Relaxed structures from a DFT study of Mo(NH)Cl2 adsorbed on Mo/N-terminated β-Mo2N(001)

They can include metastable forms and reference structures, such as a clean host or a free molecule. Learned potentials proposed many of the starting structures, and made any amorphous part.

A slab (Cl2HMo73N37), relaxed in rev-vdW-DF2 with the first 72 atoms held:
113
Lattice="12.0037 0 0 -3.0009 9.0027 0 0 0 25" pbc="T T F"
Mo 1.511 1.5 6
Mo 7.512 1.5 6
Mo -1.49 4.501 6
Mo 4.511 4.501 6
Mo 1.51 7.502 6
Mo 7.512 7.502 6
N 0.01 0 6.094
N 6.012 0 6.094
N 3.011 3.001 6.094
N 9.013 3.001 6.094
N 0.01 6.002 6.094
N 6.012 6.002 6.094
Mo 4.511 1.5 6.189
Mo 10.513 1.5 6.189
Mo 1.511 4.501 6.189
Mo 7.512 4.501 6.189
Mo -1.49 7.502 6.189
Mo 4.511 7.502 6.189
Mo 3.011 0 7.997
Mo 9.013 0 7.997
Mo 0.01 3.001 7.997
Mo 6.012 3.001 7.997
Mo 3.011 6.002 7.997
Mo 9.013 6.002 7.997
N 1.511 1.5 8.091
N 7.512 1.5 8.091
N -1.49 4.501 8.091
N 4.511 4.501 8.091
N 1.51 7.502 8.091
N 7.512 7.502 8.091
Mo 0.01 0 8.185
Mo 6.012 0 8.185
Mo 3.011 3.001 8.185
Mo 9.013 3.001 8.185
Mo 0.01 6.002 8.185
Mo 6.012 6.002 8.185
Mo 4.511 1.5 9.993
Mo 10.513 1.5 9.993
Mo 1.511 4.501 9.993
Mo 7.512 4.501 9.993
Mo -1.49 7.502 9.993
Mo 4.511 7.502 9.993
N 3.011 0 10.088
N 9.013 0 10.088
N 0.01 3.001 10.088
N 6.012 3.001 10.088
N 3.011 6.002 10.088
N 9.013 6.002 10.088
Mo 1.511 1.5 10.182
Mo 7.512 1.5 10.182
Mo -1.49 4.501 10.182
Mo 4.511 4.501 10.182
Mo 1.51 7.502 10.182
Mo 7.512 7.502 10.182
Mo 0.01 0 11.99
Mo 6.012 0 11.99
Mo 3.011 3.001 11.99
Mo 9.013 3.001 11.99
Mo 0.01 6.002 11.99
Mo 6.012 6.002 11.99
N 4.511 1.5 12.084
N 10.513 1.5 12.084
N 1.511 4.501 12.084
N 7.512 4.501 12.084
N -1.49 7.502 12.084
N 4.511 7.502 12.084
Mo 3.011 0 12.178
Mo 9.013 0 12.178
Mo 0.01 3.001 12.178
Mo 6.012 3.001 12.178
Mo 3.011 6.002 12.178
Mo 9.013 6.002 12.178
N 2.998 3.015 14.048
N 6.007 0.004 14.052
Mo 7.517 1.472 14.136
N 9.028 2.99 14.053
Mo 4.536 4.505 14.13
N 0.01 6.003 14.051
N 6.018 5.995 14.051
Mo 1.512 7.527 14.125
Mo 7.496 7.498 14.138
N -2.986 9 14.056
Mo 1.497 1.508 14.159
Mo 4.507 1.524 14.248
Mo -1.482 4.496 14.164
Mo 1.463 4.465 14.243
Mo 4.547 7.535 14.232
Mo 10.536 1.514 14.255
Mo 7.514 4.478 14.252
Mo -1.486 7.503 14.264
Mo 2.995 0.007 15.969
Mo 0.01 3.007 15.982
Mo 2.999 2.981 16.037
Mo 6.02 2.991 15.962
Mo 9.028 3.024 16.046
Mo -0.014 5.992 16.045
Mo 9.021 6.002 15.969
Mo 5.949 8.923 16.04
Mo 0.034 0.019 16.053
Mo 3.026 6.024 16.081
Mo 5.991 6.054 16.124
Mo 3.073 8.992 16.123
N 4.54 4.439 16.235
N 1.443 7.544 16.226
N 7.573 7.511 16.247
N 1.499 1.522 16.35
N 7.551 1.538 16.253
N -1.483 4.5 16.354
N 3.058 6.06 18.087
Mo 4.367 7.357 18.127
Cl 6.276 6.041 18.645
Cl 6.07 0.273 18.653
H 2.585 5.605 18.881

A slab (Cl2HMo73N37), relaxed in rev-vdW-DF2 with the first 72 atoms held:
113
Lattice="12.0037 0 0 -3.0009 9.0027 0 0 0 25" pbc="T T F"
Mo 1.511 1.5 6
Mo 7.512 1.5 6
Mo -1.49 4.501 6
Mo 4.511 4.501 6
Mo 1.51 7.502 6
Mo 7.512 7.502 6
N 0.01 0 6.094
N 6.012 0 6.094
N 3.011 3.001 6.094
N 9.013 3.001 6.094
N 0.01 6.002 6.094
N 6.012 6.002 6.094
Mo 4.511 1.5 6.188
Mo 10.513 1.5 6.188
Mo 1.511 4.501 6.188
Mo 7.512 4.501 6.188
Mo -1.49 7.502 6.188
Mo 4.511 7.502 6.188
Mo 3.011 0 7.997
Mo 9.013 0 7.997
Mo 0.01 3.001 7.997
Mo 6.012 3.001 7.997
Mo 3.011 6.002 7.997
Mo 9.013 6.002 7.997
N 1.511 1.5 8.091
N 7.512 1.5 8.091
N -1.49 4.501 8.091
N 4.511 4.501 8.091
N 1.51 7.502 8.091
N 7.512 7.502 8.091
Mo 0.01 0 8.185
Mo 6.012 0 8.185
Mo 3.011 3.001 8.185
Mo 9.013 3.001 8.185
Mo 0.01 6.002 8.185
Mo 6.012 6.002 8.185
Mo 4.511 1.5 9.993
Mo 10.513 1.5 9.993
Mo 1.511 4.501 9.993
Mo 7.512 4.501 9.993
Mo -1.49 7.502 9.993
Mo 4.511 7.502 9.993
N 3.011 0 10.088
N 9.013 0 10.088
N 0.01 3.001 10.088
N 6.012 3.001 10.088
N 3.011 6.002 10.088
N 9.013 6.002 10.088
Mo 1.511 1.5 10.182
Mo 7.512 1.5 10.182
Mo -1.49 4.501 10.182
Mo 4.511 4.501 10.182
Mo 1.51 7.502 10.182
Mo 7.512 7.502 10.182
Mo 0.01 0 11.99
Mo 6.012 0 11.99
Mo 3.011 3.001 11.99
Mo 9.013 3.001 11.99
Mo 0.01 6.002 11.99
Mo 6.012 6.002 11.99
N 4.511 1.5 12.084
N 10.513 1.5 12.084
N 1.511 4.501 12.084
N 7.512 4.501 12.084
N -1.49 7.502 12.084
N 4.511 7.502 12.084
Mo 3.011 0 12.178
Mo 9.013 0 12.178
Mo 0.01 3.001 12.178
Mo 6.012 3.001 12.178
Mo 3.011 6.002 12.178
Mo 9.013 6.002 12.178
Mo 1.513 7.531 13.876
Mo 7.517 1.52 14.044
N 3.026 2.986 14.044
N -2.99 8.998 14.049
Mo 1.473 1.53 14.095
N 9.029 3.017 14.053
N 0.02 6.016 14.087
N 6.015 5.993 14.07
N 3.009 8.991 14.094
Mo -1.489 4.537 14.185
Mo 1.481 4.452 14.24
Mo 4.545 4.459 14.169
Mo 7.518 7.492 14.173
Mo 4.541 1.49 14.287
Mo 10.525 1.51 14.255
Mo 7.505 4.501 14.272
Mo -1.512 7.471 14.27
Mo 4.523 7.537 14.265
N 1.462 7.48 15.908
Mo 9.02 0.003 15.952
Mo -0.018 2.991 15.982
Mo 3.035 2.975 16.029
Mo 6.016 2.995 15.975
Mo 9.042 3.012 16.045
Mo 2.934 5.907 15.985
Mo 9.004 6.025 15.999
Mo 9.006 8.966 16.039
Mo 0 5.879 16.127
Mo 5.965 6.016 16.057
Mo 2.928 0.011 16.182
Mo 6.103 0.001 16.208
N 7.554 1.521 16.183
N 1.432 1.555 16.236
N 4.531 4.459 16.353
N 10.452 4.486 16.392
N 7.491 7.498 16.355
N 1.574 5.807 17.639
Mo 1.501 7.809 17.853
H 1.624 5.127 18.408
Cl 2.83 0.344 18.692
Cl 6.23 0.26 18.725

A slab (Cl2HMo73N37), relaxed in rev-vdW-DF2 with the first 72 atoms held:
113
Lattice="12.0037 0 0 -3.0009 9.0027 0 0 0 25" pbc="T T F"
Mo 1.511 1.5 6
Mo 7.512 1.5 6
Mo -1.49 4.501 6
Mo 4.511 4.501 6
Mo 1.51 7.502 6
Mo 7.512 7.502 6
N 0.01 0 6.094
N 6.012 0 6.094
N 3.011 3.001 6.094
N 9.013 3.001 6.094
N 0.01 6.002 6.094
N 6.012 6.002 6.094
Mo 4.511 1.5 6.189
Mo 10.513 1.5 6.189
Mo 1.511 4.501 6.189
Mo 7.512 4.501 6.189
Mo -1.49 7.502 6.189
Mo 4.511 7.502 6.189
Mo 3.011 0 7.997
Mo 9.013 0 7.997
Mo 0.01 3.001 7.997
Mo 6.012 3.001 7.997
Mo 3.011 6.002 7.997
Mo 9.013 6.002 7.997
N 1.511 1.5 8.091
N 7.512 1.5 8.091
N -1.49 4.501 8.091
N 4.511 4.501 8.091
N 1.51 7.502 8.091
N 7.512 7.502 8.091
Mo 0.01 0 8.185
Mo 6.012 0 8.185
Mo 3.011 3.001 8.185
Mo 9.013 3.001 8.185
Mo 0.01 6.002 8.185
Mo 6.012 6.002 8.185
Mo 4.511 1.5 9.993
Mo 10.513 1.5 9.993
Mo 1.511 4.501 9.993
Mo 7.512 4.501 9.993
Mo -1.49 7.502 9.993
Mo 4.511 7.502 9.993
N 3.011 0 10.088
N 9.013 0 10.088
N 0.01 3.001 10.088
N 6.012 3.001 10.088
N 3.011 6.002 10.088
N 9.013 6.002 10.088
Mo 1.511 1.5 10.182
Mo 7.512 1.5 10.182
Mo -1.49 4.501 10.182
Mo 4.511 4.501 10.182
Mo 1.51 7.502 10.182
Mo 7.512 7.502 10.182
Mo 0.01 0 11.99
Mo 6.012 0 11.99
Mo 3.011 3.001 11.99
Mo 9.013 3.001 11.99
Mo 0.01 6.002 11.99
Mo 6.012 6.002 11.99
N 4.511 1.5 12.084
N 10.513 1.5 12.084
N 1.511 4.501 12.084
N 7.512 4.501 12.084
N -1.49 7.502 12.084
N 4.511 7.502 12.084
Mo 3.011 0 12.178
Mo 9.013 0 12.178
Mo 0.01 3.001 12.178
Mo 6.012 3.001 12.178
Mo 3.011 6.002 12.178
Mo 9.013 6.002 12.178
N 9.013 3.005 14.02
N 0.027 5.99 14.045
N -2.983 8.999 14.033
Mo 1.508 1.481 14.112
Mo 7.538 1.512 14.144
N 3.014 2.998 14.056
Mo 10.491 4.502 14.069
N 6.003 6.016 14.055
N 3.013 9.002 14.057
Mo 1.57 4.545 14.237
Mo 4.499 4.511 14.165
Mo 1.521 7.491 14.165
Mo 7.52 7.533 14.153
Mo 4.504 1.488 14.265
Mo 10.498 1.496 14.257
Mo 7.52 4.525 14.254
Mo -1.483 7.478 14.253
Mo 4.488 7.482 14.259
Mo 3.024 0.001 15.978
Mo 5.989 2.993 15.97
Mo 0.036 6.022 16.04
Mo 3.01 5.993 15.981
Mo 6.028 5.96 16.045
Mo 9.029 5.981 15.965
Mo 9.045 0.026 16.112
Mo 11.999 0.006 16.102
Mo -0.08 2.897 16.146
Mo 3.048 3.018 16.055
Mo 2.979 9.001 16.05
N 1.582 1.494 16.222
Mo 9.022 2.971 16.153
N -1.46 4.538 16.196
N 7.449 1.505 16.253
N 7.528 7.44 16.257
N 4.514 4.518 16.36
N 1.53 7.491 16.357
Mo 10.643 1.707 17.98
N 9.249 2.946 18.171
Cl 5.846 8.767 18.536
Cl -2.752 8.996 18.595
H 8.645 3.195 18.961

A slab (Cl2HMo73N37), relaxed in rev-vdW-DF2 with the first 72 atoms held:
113
Lattice="12.0037 0 0 -3.0009 9.0027 0 0 0 25" pbc="T T F"
Mo 1.511 1.5 6
Mo 7.512 1.5 6
Mo -1.49 4.501 6
Mo 4.511 4.501 6
Mo 1.51 7.502 6
Mo 7.512 7.502 6
N 0.01 0 6.094
N 6.012 0 6.094
N 3.011 3.001 6.094
N 9.013 3.001 6.094
N 0.01 6.002 6.094
N 6.012 6.002 6.094
Mo 4.511 1.5 6.188
Mo 10.513 1.5 6.188
Mo 1.511 4.501 6.188
Mo 7.512 4.501 6.188
Mo -1.49 7.502 6.188
Mo 4.511 7.502 6.188
Mo 3.011 0 7.997
Mo 9.013 0 7.997
Mo 0.01 3.001 7.997
Mo 6.012 3.001 7.997
Mo 3.011 6.002 7.997
Mo 9.013 6.002 7.997
N 1.511 1.5 8.091
N 7.512 1.5 8.091
N -1.49 4.501 8.091
N 4.511 4.501 8.091
N 1.51 7.502 8.091
N 7.512 7.502 8.091
Mo 0.01 0 8.185
Mo 6.012 0 8.185
Mo 3.011 3.001 8.185
Mo 9.013 3.001 8.185
Mo 0.01 6.002 8.185
Mo 6.012 6.002 8.185
Mo 4.511 1.5 9.993
Mo 10.513 1.5 9.993
Mo 1.511 4.501 9.993
Mo 7.512 4.501 9.993
Mo -1.49 7.502 9.993
Mo 4.511 7.502 9.993
N 3.011 0 10.088
N 9.013 0 10.088
N 0.01 3.001 10.088
N 6.012 3.001 10.088
N 3.011 6.002 10.088
N 9.013 6.002 10.088
Mo 1.511 1.5 10.182
Mo 7.512 1.5 10.182
Mo -1.49 4.501 10.182
Mo 4.511 4.501 10.182
Mo 1.51 7.502 10.182
Mo 7.512 7.502 10.182
Mo 0.01 0 11.99
Mo 6.012 0 11.99
Mo 3.011 3.001 11.99
Mo 9.013 3.001 11.99
Mo 0.01 6.002 11.99
Mo 6.012 6.002 11.99
N 4.511 1.5 12.084
N 10.513 1.5 12.084
N 1.511 4.501 12.084
N 7.512 4.501 12.084
N -1.49 7.502 12.084
N 4.511 7.502 12.084
Mo 3.011 0 12.178
Mo 9.013 0 12.178
Mo 0.01 3.001 12.178
Mo 6.012 3.001 12.178
Mo 3.011 6.002 12.178
Mo 9.013 6.002 12.178
N -0.007 6.022 14.044
N 6.022 5.984 14.048
N 0.004 0.004 14.051
Mo 1.509 1.531 14.109
N 2.998 3.008 14.052
N 9.011 2.999 14.055
Mo 4.5 4.481 14.131
Mo 1.552 7.5 14.132
N 3.017 8.995 14.053
Mo 4.521 1.507 14.244
Mo 7.497 1.477 14.158
Mo -1.503 4.51 14.159
Mo 1.506 4.531 14.249
Mo -1.545 7.464 14.246
Mo 7.524 7.491 14.155
Mo 10.519 1.512 14.26
Mo 7.545 4.525 14.256
Mo 4.502 7.482 14.253
Mo 9.019 0.002 15.977
Mo 0 3 15.968
Mo 6.027 3.007 16.047
Mo 9.045 3.009 16.046
Mo 0 5.985 16.03
Mo 3.013 6.004 15.976
Mo 9.017 6.006 15.976
Mo 6.017 6.061 16.036
Mo 8.968 8.992 16.044
Mo 3.075 2.954 16.137
Mo 0.006 8.999 16.061
Mo 5.936 0.101 16.154
N 1.441 1.524 16.211
N 4.536 4.556 16.223
N 7.579 1.477 16.273
N 1.537 7.449 16.256
N -1.497 4.519 16.351
N 7.523 7.496 16.354
Mo 4.456 1.434 17.918
N 3.165 0.107 18.086
Cl 6.182 3.027 18.54
Cl 2.752 3.41 18.555
H -0.372 8.663 18.837

A slab (Cl2HMo73N37, net moment 0.6 μB), relaxed in rev-vdW-DF2 with the first 72 atoms held:
113
Lattice="12.0037 0 0 -3.0009 9.0027 0 0 0 25" pbc="T T F"
Mo 1.511 1.5 6
Mo 7.512 1.5 6
Mo -1.49 4.501 6
Mo 4.511 4.501 6
Mo 1.51 7.502 6
Mo 7.512 7.502 6
N 0.01 0 6.094
N 6.012 0 6.094
N 3.011 3.001 6.094
N 9.013 3.001 6.094
N 0.01 6.002 6.094
N 6.012 6.002 6.094
Mo 4.511 1.5 6.188
Mo 10.513 1.5 6.188
Mo 1.511 4.501 6.188
Mo 7.512 4.501 6.188
Mo -1.49 7.502 6.188
Mo 4.511 7.502 6.188
Mo 3.011 0 7.997
Mo 9.013 0 7.997
Mo 0.01 3.001 7.997
Mo 6.012 3.001 7.997
Mo 3.011 6.002 7.997
Mo 9.013 6.002 7.997
N 1.511 1.5 8.091
N 7.512 1.5 8.091
N -1.49 4.501 8.091
N 4.511 4.501 8.091
N 1.51 7.502 8.091
N 7.512 7.502 8.091
Mo 0.01 0 8.185
Mo 6.012 0 8.185
Mo 3.011 3.001 8.185
Mo 9.013 3.001 8.185
Mo 0.01 6.002 8.185
Mo 6.012 6.002 8.185
Mo 4.511 1.5 9.993
Mo 10.513 1.5 9.993
Mo 1.511 4.501 9.993
Mo 7.512 4.501 9.993
Mo -1.49 7.502 9.993
Mo 4.511 7.502 9.993
N 3.011 0 10.088
N 9.013 0 10.088
N 0.01 3.001 10.088
N 6.012 3.001 10.088
N 3.011 6.002 10.088
N 9.013 6.002 10.088
Mo 1.511 1.5 10.182
Mo 7.512 1.5 10.182
Mo -1.49 4.501 10.182
Mo 4.511 4.501 10.182
Mo 1.51 7.502 10.182
Mo 7.512 7.502 10.182
Mo 0.01 0 11.99
Mo 6.012 0 11.99
Mo 3.011 3.001 11.99
Mo 9.013 3.001 11.99
Mo 0.01 6.002 11.99
Mo 6.012 6.002 11.99
N 4.511 1.5 12.084
N 10.513 1.5 12.084
N 1.511 4.501 12.084
N 7.512 4.501 12.084
N -1.49 7.502 12.084
N 4.511 7.502 12.084
Mo 3.011 0 12.178
Mo 9.013 0 12.178
Mo 0.01 3.001 12.178
Mo 6.012 3.001 12.178
Mo 3.011 6.002 12.178
Mo 9.013 6.002 12.178
N 9.012 2.997 14.044
Mo 4.51 4.518 14.042
N 6.017 6.013 14.043
N -0.01 0.03 14.057
N 3.02 3.002 14.057
Mo -1.468 4.493 14.085
N -0.005 6.019 14.057
N 3.007 8.991 14.071
Mo 10.44 1.447 14.229
Mo 1.523 1.541 14.194
Mo 7.533 1.475 14.164
Mo 1.535 4.527 14.214
Mo 7.52 4.504 14.248
Mo -1.508 7.548 14.25
Mo 1.514 7.457 14.188
Mo 7.495 7.506 14.163
Mo 4.461 1.474 14.275
Mo 4.523 7.515 14.262
Mo 6.031 2.966 15.948
Mo 8.989 5.995 15.948
Mo 0.006 0.007 16.044
Mo 3.007 0.009 15.993
Mo 8.926 3.005 16.042
Mo 6.089 6.046 16.043
Mo 5.998 8.987 15.977
Mo 5.998 0.035 16.06
Mo -0.025 2.999 16.082
N 4.658 4.482 16.089
Mo 2.998 5.85 16.087
Mo 0.08 6.059 16.125
Mo 2.927 3.117 16.154
N 10.423 4.519 16.153
N 1.534 1.433 16.338
N 1.563 7.561 16.326
N 7.522 1.466 16.361
N 7.53 7.548 16.367
Mo 0.994 4.424 17.931
N 2.886 4.414 17.882
Cl -0.595 2.698 18.577
H 3.616 4.471 18.603
Cl -0.416 6.292 18.592
